Relaxed crystal structures

W3Mo (Fm-3m), relaxed in PBEsol:
{"group": "Fm-3m", "cell": {"a": 6.296}, "sites": [["W", "4a", 0, 0, 0], ["W", "8c", 0.25, 0.25, 0.25], ["Mo", "4b", 0.5, 0.5, 0.5]]}
